Relaxed structures: amorphous SiO2/HfO2 with an oxide layer of 75% Nd and 25% Nb

Each slab has the added oxide between SiO2 below and HfO2 above. Learned potentials melted, quenched and relaxed it. DFT then relaxed only its middle, for up to 12 steps.

A slab (Hf24Nb2Nd6O110Si24), relaxed in r2SCAN:
166
Lattice="10.5 0 0 0 10.5 0 0 0 29" pbc="T T F"
O 1.109 0.936 5.233
O 3.78 10.468 5.155
O 9.047 0.356 5.444
O 6.567 9.819 5.413
O 8.426 7.992 5.572
Si 2.573 0.771 5.914
Si 8.095 9.594 5.946
Si 10.237 1.318 6.068
O 10.096 2.97 6.079
O 6.473 6.124 6.07
Si 5.128 10.182 6.079
O 3.135 2.263 6.253
O 8.878 5.301 6.317
Si 7.968 6.648 6.428
O 5.051 3.951 6.598
O 5.435 1.147 6.761
Si 4.541 2.48 7.049
Si 9.962 4.317 7.041
O 4.681 8.892 6.964
Si 5.628 5.337 7.221
O 0.673 5.413 7.32
O 2.347 10.496 7.35
O 10.433 0.871 7.623
O 8.275 9.634 7.558
O 2.32 7.533 7.739
O 4.578 6.407 7.829
O 7.896 7.128 7.997
Si 3.906 7.888 7.978
Si 0.96 6.769 8.214
O 10.276 7.886 8.202
O 6.603 4.826 8.42
Si 1.273 0.52 8.454
O 9.624 3.639 8.488
Si 8.754 8.41 8.51
O 4.354 2.448 8.655
O 1.897 1.835 9.189
O 4.101 8.487 9.471
O 1.184 6.213 9.713
O 0.88 10.088 9.696
Si 3.218 2.568 9.78
Si 9.333 3.669 10.034
O 2.811 4.119 10.014
Si 6.809 4.985 10.017
O 8.496 8.671 10.053
O 8.426 4.997 10.299
Si 1.566 4.937 10.623
O 6.25 3.645 10.721
O 0.256 3.92 10.754
O 8.575 2.503 10.858
O 6.15 6.188 10.852
Si 3.893 8.769 11.045
O 3.787 1.935 11.144
Si 1.034 9.867 11.301
O 2.328 8.899 11.411
O 4.713 10.05 11.525
Si 8.81 8.456 11.663
Si 7.19 2.798 11.751
O 6.379 1.434 11.948
O 4.321 7.477 11.93
O 10.31 9.074 11.881
Si 4.812 1.068 12.057
O 1.655 5.407 12.122
O 1.2 0.718 12.207
O 8.902 6.943 12.163
Si 5.465 6.358 12.324
O 7.79 9.324 12.534
Nd 9.763 5.004 12.825
O 7.494 3.628 13.116
O 4.579 5.229 13.088
O 10.111 2.621 13.419
Si 0.838 1.575 13.54
O 4.461 1.308 13.614
O 6.406 6.794 13.559
Nd 2.712 6.717 13.664
O 3.323 9.022 13.888
O 2.143 2.382 14.054
O 0.563 6.197 14.287
Nd 7.394 8.629 14.563
O 0.222 0.758 14.831
Si 3.558 1.988 14.783
Nd 6.136 4.756 14.974
O 9.757 8.237 14.98
O 9.37 4.542 15.175
Hf 9.131 2.424 15.309
O 4.173 3.327 15.463
Nb 3.72 9.233 15.6
O 5.564 9.908 15.642
Nb 9.996 6.375 15.809
O 3.595 7.279 15.822
O 3.236 0.87 15.941
O 7.938 6.687 15.874
O 8.392 0.299 15.983
O 7.334 2.989 16.053
Hf 10.364 9.716 16.117
O 1.833 9.263 16.299
O 1.055 6.547 16.819
O 9.807 2.643 17.147
Hf 6.719 0.272 17.238
O 9.5 8.231 17.537
O 6.655 5.276 17.587
O 6.804 8.748 17.58
O 4.128 5.43 17.738
O 5.08 1.596 17.817
Nd 3.126 3.4 17.762
O 9.297 5.399 17.773
O 4.069 8.769 17.806
Hf 7.984 3.723 17.894
Hf 2.795 6.993 17.89
Hf 7.8 7.046 17.914
O 0.201 10.488 17.995
Nd 2.564 0.064 18.259
O 7.779 1.739 18.451
O 1.799 5.223 18.84
O 1.514 2.098 18.865
O 1.627 8.367 19.019
Hf 10.091 1.678 19.062
Hf 10.276 8.828 19.344
O 6.466 10.429 19.335
Hf 5.357 5.332 19.363
Hf 10.491 5.298 19.426
Hf 5.326 8.764 19.414
O 6.545 7.028 19.539
Hf 5.881 1.905 19.605
O 6.763 3.755 19.57
O 9.456 3.577 19.724
O 4.237 3.469 19.794
O 3.98 6.989 19.83
O 9.37 7.01 19.835
O 9.332 0.004 19.985
O 3.995 10.389 19.985
O 5.219 1.751 21.542
O 10.466 1.751 21.536
O 10.469 5.247 21.534
O 5.218 5.253 21.542
O 5.222 8.748 21.54
O 10.468 8.748 21.536
O 2.693 1.754 21.738
O 7.939 1.752 21.73
O 2.692 5.255 21.736
O 7.941 5.255 21.729
O 2.691 8.755 21.738
O 7.943 8.752 21.73
Hf 3.807 0.004 22.029
Hf 9.056 0.004 22.018
Hf 3.808 3.505 22.027
Hf 9.056 3.503 22.016
Hf 3.805 7.006 22.028
Hf 9.057 7.003 22.017
Hf 1.22 1.752 23.122
Hf 6.473 1.75 23.124
Hf 1.219 5.251 23.122
Hf 6.475 5.253 23.123
Hf 6.475 8.749 23.124
Hf 1.218 8.752 23.124
O 5.181 0.002 23.499
O 7.622 0.002 23.545
O 10.427 0.002 23.491
O 5.18 3.505 23.499
O 7.62 3.503 23.542
O 10.426 3.503 23.49
O 5.179 7.007 23.498
O 7.623 7.001 23.547
O 10.426 7.003 23.491
O 2.367 0.004 23.553
O 2.368 3.503 23.55
O 2.365 7.003 23.551

A slab (Hf24Nb2Nd6O110Si24), relaxed in r2SCAN:
166
Lattice="10.5 0 0 0 10.5 0 0 0 29" pbc="T T F"
O 2.121 7.28 5.043
O 0.8 4.905 5.059
O 3.674 9.359 5.348
O 0.813 2.128 5.404
O 10.127 7.461 5.414
O 4.831 1.484 5.452
O 3.021 3.514 5.52
Si 0.868 6.426 5.627
O 6.137 9.443 5.683
Si 1.425 3.586 5.807
O 0.05 10.174 5.817
Si 4.831 10.38 5.927
Si 3.241 7.932 6.015
Si 4.372 2.923 6.208
O 5.405 4.219 6.193
O 4.287 6.705 6.199
O 6.742 6.724 6.436
Si 9.913 8.779 6.367
Si 0.687 0.964 6.554
O 8.355 8.876 6.597
Si 6.857 8.357 6.679
Si 5.452 5.758 6.806
O 1.055 6.288 7.245
O 2.126 0.716 7.297
O 1.073 3.748 7.383
O 2.691 8.242 7.532
O 4.603 10.493 7.519
O 10.264 1.556 7.778
O 4.023 2.496 7.751
O 0.096 8.623 7.83
Si 3.498 0.993 8.149
Si 1.317 7.613 8.135
O 6.269 8.581 8.165
O 5.309 5.519 8.413
Si 0.381 2.865 8.537
O 9.671 3.68 9.267
O 1.656 2.892 9.631
O 3.366 0.661 9.72
O 1.31 7.43 9.74
Si 6.25 8.401 9.771
Si 5.08 5.47 9.996
O 7.85 8.603 10.025
O 3.492 5.059 10.206
O 5.611 6.992 10.365
O 5.421 9.62 10.439
O 8.844 0.649 10.53
O 5.524 1.756 10.64
Si 2.266 4.063 10.691
Si 4.569 0.442 10.816
Si 9.974 4.099 10.806
O 5.979 4.343 10.792
O 0.862 4.956 10.918
Si 8.691 9.586 10.98
Si 0.52 7.722 11.13
O 10.344 9.24 11.134
O 9.572 7.013 11.383
O 10.248 2.701 11.592
Si 6.172 2.91 11.559
O 8.714 4.753 11.556
Si 9.075 1.574 11.863
O 7.653 2.354 11.996
O 2.606 3.437 12.109
O 4.012 0.404 12.32
O 7.966 9.568 12.411
Si 8.835 6.077 12.475
O 1.389 7.505 12.453
Nd 1.771 1.39 12.886
O 5.489 2.971 13.047
O 7.454 6.706 12.989
O 9.868 0.837 13.055
O 5.332 8.251 13.168
O 9.786 6.058 13.787
Si 6.084 7.021 13.807
Nd 9.87 9.046 13.804
Nd 5.943 10.245 13.88
O 5.375 5.563 14.083
Nd 1.664 5.976 14.124
O 7.963 4.146 14.213
O 1.508 9.956 14.168
Nb 6.258 3.62 14.689
O 1.828 2.385 14.938
O 8.134 9.902 14.994
O 3.463 7.223 15.108
O 6.691 1.913 15.428
O 6.263 7.446 15.425
O 0.341 4.468 15.536
O 0.825 7.746 15.486
Hf 2.631 9.042 15.462
O 4.062 10.443 15.53
Hf 8.922 5.243 15.68
O 9.756 2.098 15.88
O 4.645 3.887 15.908
Si 0.662 2.902 15.959
Hf 4.78 5.957 16.146
O 8.88 7.227 16.11
Hf 8.282 0.829 16.319
O 6.899 4.842 16.306
Nd 3.59 1.962 16.793
O 2.984 5.775 17.148
O 6.677 9.974 17.085
Hf 7.206 7.969 17.231
Hf 10.484 8.117 17.29
O 1.38 2.777 17.397
O 1.873 9.251 17.362
O 9.582 9.998 17.498
O 9.129 4.72 17.674
O 5.687 6.624 17.865
O 7.959 1.57 18.234
O 5.337 1.868 18.343
Nd 6.849 3.687 18.395
O 8.855 7.449 18.529
O 0.842 6.821 18.552
O 3.185 3.865 18.797
Hf 6.173 0.163 18.918
O 2.702 0.999 18.865
Nb 2.605 5.7 18.935
O 6.554 8.546 19.047
O 3.321 7.643 19.094
Hf 9.544 5.725 19.292
Hf 2.467 9.546 19.277
Hf 9.488 0.473 19.352
Hf 1.77 2.664 19.5
O 10.416 2.109 19.568
O 0.913 4.744 19.883
Hf 5.167 7.483 19.875
O 4.447 9.767 19.931
O 7.781 5.007 19.989
O 4.284 5.609 20.046
O 0.627 9.854 19.959
O 7.74 10.444 20.117
O 2.455 3.361 21.622
O 5.952 3.362 21.624
O 9.454 3.357 21.626
O 2.454 8.609 21.638
O 5.953 8.61 21.638
O 9.453 8.606 21.637
O 2.455 0.635 21.825
O 5.957 0.635 21.828
O 9.455 0.629 21.83
O 2.454 5.887 21.823
O 5.96 5.887 21.828
O 9.456 5.885 21.823
Hf 0.705 4.772 22.108
Hf 4.205 4.775 22.108
Hf 7.707 4.773 22.111
Hf 0.706 10.02 22.121
Hf 4.205 10.022 22.121
Hf 7.704 10.02 22.123
Hf 2.456 2.111 23.207
Hf 5.956 2.111 23.209
Hf 9.456 2.106 23.21
Hf 2.455 7.354 23.217
Hf 5.957 7.356 23.219
Hf 9.457 7.353 23.217
O 0.706 0.962 23.64
O 4.206 0.964 23.638
O 7.706 0.961 23.643
O 0.708 3.401 23.579
O 4.202 3.403 23.579
O 7.701 3.399 23.581
O 0.705 6.207 23.639
O 4.205 6.208 23.637
O 7.711 6.206 23.642
O 0.706 8.648 23.593
O 4.204 8.648 23.593
O 7.701 8.647 23.595

A slab (Hf24Nb2Nd6O110Si24), relaxed in r2SCAN:
166
Lattice="10.5 0 0 0 10.5 0 0 0 30" pbc="T T F"
O 8.537 1.519 5.498
O 7.627 9.33 5.534
O 7.318 6.586 5.6
O 9.685 7.836 5.73
O 0.241 3.421 5.84
O 8.149 4.062 5.773
O 1.026 5.926 6.004
O 5.529 4.662 6.145
Si 7.677 0.293 6.229
Si 9.214 2.897 6.157
Si 8.112 7.9 6.164
Si 7.079 5.138 6.334
O 2.837 4.144 6.392
Si 1.261 4.443 6.642
Si 0.442 7.311 6.583
O 6.146 0.677 6.662
O 1.574 8.473 6.848
Si 4.309 4.074 7.07
O 4.557 2.524 7.383
O 8.451 0.153 7.646
O 9.367 2.627 7.755
O 7.882 7.853 7.785
O 7.405 5.312 7.926
Si 5.653 1.527 7.981
O 10.353 6.924 8.033
O 3.285 7.091 8.146
Si 2.449 8.462 8.232
O 0.984 4.418 8.261
Si 8.473 1.536 8.515
O 4.376 4.827 8.505
O 7.002 2.208 8.584
O 3.362 9.729 8.58
Si 7.291 6.694 8.774
O 5.745 7.101 8.922
Si 4.351 6.326 9.081
O 5.195 0.741 9.28
O 1.414 8.461 9.472
Si 0.424 7.205 9.586
Si 1.069 4.402 9.855
Si 4.102 10.29 9.915
O 8.712 1.44 10.117
O 1.325 5.975 10.164
O 7.822 6.29 10.209
O 2.105 3.3 10.486
O 10.132 4.213 10.574
O 3.88 6.361 10.603
O 2.951 0.642 10.652
O 9.876 7.638 10.737
O 4.944 9.27 10.894
Si 2.232 1.897 11.372
Si 8.503 7.129 11.399
Si 8.082 1.667 11.633
O 7.564 8.436 11.673
O 0.715 1.533 11.787
Si 5.974 8.673 12.042
Si 9.714 4.384 12.122
Si 4.397 6.057 12.088
O 6.575 1.748 12.172
O 8.619 3.181 12.239
O 4.786 4.522 12.302
O 8.892 0.47 12.381
O 5.643 7.085 12.362
O 8.825 5.849 12.462
O 3.099 2.13 12.703
Si 10.397 0.671 12.905
O 0.68 9.766 13.068
O 0.361 4.481 13.239
O 3.381 6.389 13.29
O 5.656 9.401 13.439
Nd 6.62 3.795 13.61
Nd 2.845 4.152 13.786
Nd 4.42 0.839 14.153
O 0.991 7.348 14.206
O 10.237 1.495 14.274
Si 1.277 8.915 14.306
O 8.495 7.979 14.423
O 2.891 9.314 14.556
Nd 4.886 7.541 14.835
O 4.916 2.938 14.866
Nd 9.876 6.12 14.92
O 8.183 2.978 15.183
O 5.948 5.538 15.155
O 2.038 2.313 15.318
Si 9.091 1.671 15.434
O 8.186 0.282 15.466
O 0.715 9.469 15.734
Nb 8.211 8.922 15.941
O 2.938 4.729 16.143
O 6.5 8.461 16.327
O 3.994 0.504 16.459
Nb 1.837 3.326 16.748
O 0.212 4.499 16.658
Hf 2.515 9.629 16.683
O 9.932 1.649 16.829
O 3.617 7.949 16.841
Nd 5.16 4.307 16.874
O 9.34 7.59 16.864
O 3.321 2.73 17.968
O 6.044 2.533 18.23
O 8.774 9.865 18.305
O 5.696 6.392 18.369
O 0.879 9.701 18.362
Hf 4.601 1.084 18.486
O 0.893 2.824 18.549
O 0.762 6.428 18.541
Hf 4.762 8.185 18.543
O 5.912 9.889 18.469
Hf 10.106 4.616 18.613
O 3.398 9.861 18.554
Hf 9.914 8.086 18.739
Hf 9.847 1.149 18.755
O 8.609 5.844 18.89
O 8.833 3.071 18.965
Hf 7.101 2.687 19.943
O 3.169 4.69 19.863
Hf 7.006 6.372 19.924
O 3.236 7.856 19.88
Hf 7.301 9.824 19.929
Hf 2.251 2.938 20.033
Hf 2.028 9.844 20.039
O 3.243 1.201 20.101
Hf 2.03 6.297 20.073
O 8.373 8.067 20.055
O 8.383 1.011 20.188
O 0.668 0.968 20.405
O 5.856 1.074 20.415
O 6.304 4.526 20.435
O 5.879 8.116 20.413
O 0.608 4.567 20.462
O 0.688 8.154 20.495
O 1.832 2.813 22.117
O 7.079 2.817 22.096
O 1.83 6.317 22.12
O 7.077 6.322 22.099
O 1.831 9.819 22.119
O 7.077 9.828 22.095
O 4.55 2.82 22.3
O 9.804 2.814 22.305
O 4.548 6.321 22.297
O 9.805 6.318 22.307
O 4.548 9.821 22.298
O 9.804 9.817 22.302
Hf 0.422 1.066 22.599
Hf 5.667 1.071 22.579
Hf 0.419 4.566 22.602
Hf 5.666 4.571 22.58
Hf 0.42 8.069 22.602
Hf 5.665 8.072 22.578
Hf 3.086 2.817 23.699
Hf 8.327 2.816 23.685
Hf 3.086 6.318 23.7
Hf 8.327 6.319 23.686
Hf 3.086 9.819 23.7
Hf 8.328 9.819 23.684
O 7.035 8.078 24.049
O 1.791 1.07 24.076
O 4.235 1.067 24.117
O 7.035 1.075 24.056
O 9.477 1.065 24.118
O 1.789 4.568 24.076
O 4.234 4.57 24.114
O 7.034 4.573 24.053
O 9.473 4.566 24.117
O 1.79 8.07 24.076
O 4.235 8.069 24.116
O 9.475 8.069 24.119

A slab (Hf24Nb2Nd6O110Si24), relaxed in r2SCAN:
166
Lattice="10.5 0 0 0 10.5 0 0 0 29" pbc="T T F"
O 0.289 7.352 5.127
O 8.168 8.371 5.126
O 7.539 0.433 5.286
O 8.546 5.795 5.335
O 2.95 8.216 5.332
O 5.524 9.154 5.257
O 7.878 3.098 5.661
Si 9.219 7.242 5.66
Si 7.068 9.426 5.728
O 3.415 0.221 5.988
O 10.325 4.081 6.032
Si 4.06 9.236 5.987
O 9.895 1.526 6.055
Si 1.636 7.568 6.054
Si 8.265 1.59 6.163
O 1.94 2.366 6.181
Si 8.732 4.411 6.154
Si 0.412 2.685 6.597
O 2.099 6.208 6.827
Si 2.875 1.327 7.032
O 1.203 8.597 7.244
O 9.375 7.399 7.278
O 7.112 9.356 7.36
O 4.313 8.902 7.538
O 7.849 1.303 7.742
O 4.19 2.051 7.678
O 8.316 4.594 7.698
Si 10.303 8.498 8.041
O 9.588 9.929 7.991
O 1.874 0.763 8.222
O 0.317 2.795 8.226
O 5.764 4.244 8.227
O 3.12 4.274 8.252
Si 2.657 5.803 8.301
Si 8.041 10.284 8.327
Si 4.426 3.384 8.58
O 3.954 6.67 8.757
Si 7.296 4.232 8.901
Si 4.469 8.174 8.958
Si 0.902 1.68 9.218
O 1.517 6.068 9.462
O 5.998 8.044 9.456
O 0.037 8.213 9.597
O 7.689 2.877 9.729
O 7.652 10.031 9.862
O 10.033 1.192 9.966
O 7.362 5.458 9.974
O 4.541 2.792 10.093
O 3.709 8.926 10.204
O 1.883 2.34 10.326
Si 0.648 7.024 10.495
Si 8.974 2.329 10.617
Si 6.869 8.811 10.587
O 9.845 3.595 10.945
Si 3.232 2.864 11.047
O 9.852 6.117 10.982
Si 8.235 6.121 11.169
O 7.84 7.711 11.249
O 3.113 4.418 11.422
Si 4.297 8.895 11.741
O 5.842 9.439 11.68
O 1.333 7.461 11.864
O 8.423 1.603 11.98
O 3.301 2.003 12.389
Nd 0.811 4.351 12.354
O 4.288 7.425 12.376
O 7.725 5.405 12.542
Nd 4.858 5.396 12.744
O 3.423 9.886 12.717
Si 9.383 1.241 13.249
O 10.08 10.29 13.198
Si 3.485 0.875 13.543
O 0.07 2.394 13.472
Nd 1.31 8.956 13.715
O 2.922 4.786 13.933
O 10.038 5.393 13.907
O 4.901 1.216 14.174
O 6.441 6.522 14.387
O 2.198 0.701 14.498
Nb 8.368 5.854 14.467
O 8.608 1.397 14.702
O 9.164 7.552 15.082
O 2.33 7.211 15.194
Nd 6.485 0.844 15.615
Nb 2.464 5.431 15.592
Nd 0.362 1.822 15.663
O 8.04 4.729 15.884
O 0.293 9.568 15.969
O 1.07 4.188 16.078
Nd 5.307 7.343 16.052
Si 9.375 8.759 16.116
O 4.279 5.16 16.164
O 4.808 9.599 16.167
O 7.977 9.578 16.22
O 9.727 3.04 17.702
O 6.131 3.207 17.722
O 9.522 8.29 17.713
O 2.453 5.778 17.825
O 2.546 0.501 17.875
O 6.267 0.513 17.946
O 2.732 3.245 17.941
O 6.194 5.804 17.869
O 2.657 8.48 17.861
O 9.672 0.368 17.998
Hf 7.939 4.411 18.001
O 9.677 5.597 17.976
O 6.197 8.443 17.993
Hf 4.326 9.688 18.121
Hf 0.873 4.348 18.204
Hf 4.459 4.382 18.158
Hf 0.966 9.653 18.18
Hf 7.859 9.643 18.368
Hf 2.692 1.824 19.438
Hf 9.667 1.792 19.428
Hf 6.18 1.881 19.443
Hf 2.62 7.066 19.402
O 7.941 2.962 19.511
Hf 6.167 7.041 19.488
Hf 9.64 6.95 19.453
O 0.825 8.17 19.567
O 4.38 8.153 19.609
O 0.893 2.907 19.662
O 4.475 2.955 19.689
O 4.402 0.436 19.825
O 4.377 5.637 19.805
O 7.884 5.617 19.83
O 7.968 8.17 19.758
O 0.94 0.372 19.881
O 7.902 0.449 19.935
O 0.906 5.643 19.902
O 2.658 1.542 21.56
O 6.154 1.539 21.558
O 9.658 1.537 21.558
O 2.65 6.79 21.554
O 6.157 6.788 21.556
O 9.659 6.787 21.556
O 2.656 4.264 21.749
O 6.157 4.262 21.75
O 9.657 4.259 21.745
O 6.157 9.512 21.748
O 9.657 9.511 21.747
O 2.657 9.516 21.751
Hf 0.908 0.132 22.041
Hf 4.408 0.132 22.042
Hf 7.907 0.13 22.04
Hf 0.906 5.381 22.038
Hf 4.407 5.38 22.037
Hf 7.909 5.379 22.038
Hf 2.656 2.796 23.142
Hf 6.157 2.794 23.141
Hf 9.657 2.795 23.14
Hf 2.655 8.044 23.138
Hf 6.156 8.045 23.138
Hf 9.657 8.044 23.139
O 0.907 1.504 23.514
O 4.407 1.505 23.515
O 7.906 1.503 23.51
O 0.906 6.753 23.512
O 4.403 6.754 23.505
O 7.909 6.753 23.508
O 0.904 3.946 23.567
O 4.406 3.946 23.567
O 7.908 3.945 23.568
O 0.905 9.195 23.568
O 4.407 9.194 23.567
O 7.906 9.194 23.567

A slab (Hf24Nb2Nd6O110Si24), relaxed in r2SCAN:
166
Lattice="10.5 0 0 0 10.5 0 0 0 29" pbc="T T F"
O 8.62 4.161 5.137
O 5.714 4.137 5.33
O 0.747 5.16 5.295
O 2.702 7.331 5.423
O 5.277 7.773 5.609
O 7.341 6.293 5.746
O 3.892 2.138 5.757
Si 7.195 4.681 5.808
O 3.81 9.864 5.934
Si 10.064 4.243 5.957
O 3.202 4.806 6.045
Si 2.022 5.938 6.012
Si 4.367 3.67 6.18
Si 3.845 8.242 6.177
O 0.061 2.708 6.306
O 7.486 8.92 6.395
Si 6.628 7.547 6.463
O 9.301 0.423 6.575
Si 3.911 0.792 6.715
Si 8.727 9.537 7.226
O 7.202 4.192 7.345
O 9.757 8.275 7.309
Si 9.943 1.676 7.43
O 9.688 4.899 7.408
O 1.394 6.51 7.394
O 2.667 0.768 7.726
O 5.21 1.019 7.711
O 4.679 3.568 7.769
O 3.847 7.892 7.781
O 6.277 7.185 8.03
Si 0.535 7.675 8.115
Si 8.517 4.153 8.265
O 8.979 2.593 8.382
O 1.433 8.998 8.359
O 0.371 0.977 8.562
Si 5.148 2.332 8.698
O 8.257 10.079 8.677
Si 1.675 0.043 8.763
Si 4.896 7.31 8.887
O 6.549 2.595 9.432
O 0.076 6.997 9.524
O 5.738 8.972 9.55
O 8.278 4.988 9.569
O 4.067 2.114 9.873
Si 7.217 9.536 9.947
O 1.976 0.066 10.322
O 4.468 6.651 10.253
O 7.363 0.531 10.849
Si 6.905 2.109 10.938
O 7.885 8.386 10.929
O 1.566 5.28 10.972
Si 0.377 6.36 10.981
Si 8.256 4.808 11.152
O 8.109 3.163 11.393
Si 4.102 2.288 11.497
O 3.553 8.801 11.462
O 9.662 5.433 11.674
O 7.114 5.792 11.687
Si 2.722 10.147 11.702
Si 4.364 7.435 11.761
O 5.673 2.395 11.916
O 0.827 2.809 11.883
O 3.342 3.632 11.896
O 0.574 7.586 11.998
O 3.537 0.943 12.147
Nd 9.778 1.225 12.126
Si 1.771 4.075 12.104
Si 7.351 7.387 12.178
O 5.798 7.862 12.383
O 3.593 6.488 12.77
O 1.571 9.91 12.797
O 9.585 9.684 13.047
Si 0.41 8.783 13.123
O 8.3 7.309 13.446
O 1.621 4.686 13.604
O 8.575 1.815 13.79
Nb 3.83 5.359 14.409
Nd 10.025 5.953 14.415
O 5.037 0.29 14.469
O 0.489 8.09 14.547
O 4.111 3.518 14.605
O 5.286 6.237 14.979
O 9.901 3.754 15.426
Hf 5.198 1.901 15.502
O 6.902 3.336 15.516
Nd 8.855 9.203 15.524
Nb 8.515 2.371 15.593
Nd 4.953 8.826 15.573
Nd 1.736 3.226 15.81
O 2.721 5.672 15.825
O 7.053 0.834 16.047
O 9.909 0.881 16.028
O 6.939 8.222 16.03
O 3.222 1.473 16.091
O 9.387 6.832 16.368
Nd 6.644 6.1 17.137
O 4.559 7.427 17.509
O 5.152 2.037 17.636
O 8.482 2.131 17.741
O 1.373 4.639 17.73
O 4.747 4.747 17.733
O 4.927 10.026 17.712
O 1.372 2.056 17.79
O 1.456 7.223 17.849
O 8.528 4.879 17.883
O 8.537 9.929 17.855
O 1.465 10.052 17.859
Hf 3.165 0.852 18.049
Hf 10.256 6.005 18.038
Hf 6.776 0.819 18.111
Hf 10.223 0.826 18.135
Hf 3.146 6.063 18.104
O 6.768 7.581 19.014
Hf 5.031 3.496 19.295
O 9.962 7.521 19.312
Hf 4.913 8.614 19.25
Hf 1.454 8.659 19.322
O 3.254 2.306 19.435
Hf 1.413 3.399 19.4
Hf 8.399 3.528 19.359
Hf 8.355 8.701 19.445
O 6.733 2.256 19.55
O 10.158 2.284 19.594
O 3.222 7.497 19.626
O 3.222 10.021 19.744
O 3.113 4.816 19.781
O 6.651 4.753 19.803
O 10.264 4.823 19.81
O 6.658 10.038 19.785
O 10.222 10.032 19.816
O 1.433 3.647 21.459
O 8.44 3.647 21.459
O 4.931 3.652 21.457
O 1.436 8.896 21.467
O 4.935 8.9 21.464
O 8.444 8.895 21.468
O 1.432 0.924 21.662
O 4.933 0.926 21.656
O 8.436 0.922 21.661
O 1.434 6.175 21.66
O 4.936 6.178 21.652
O 8.437 6.175 21.656
Hf 3.185 5.064 21.94
Hf 6.685 5.065 21.94
Hf 10.185 5.062 21.945
Hf 3.182 10.312 21.949
Hf 6.683 10.313 21.948
Hf 10.185 10.31 21.953
Hf 1.433 2.401 23.047
Hf 4.932 2.402 23.041
Hf 8.434 2.399 23.045
Hf 4.937 7.648 23.047
Hf 1.436 7.647 23.051
Hf 8.438 7.646 23.05
O 3.182 3.697 23.415
O 6.682 3.696 23.411
O 10.183 3.695 23.42
O 3.184 8.944 23.423
O 6.687 8.944 23.42
O 10.188 8.942 23.429
O 3.184 1.256 23.471
O 6.681 1.255 23.469
O 10.182 1.254 23.475
O 3.189 6.502 23.468
O 6.686 6.502 23.468
O 10.185 6.5 23.473
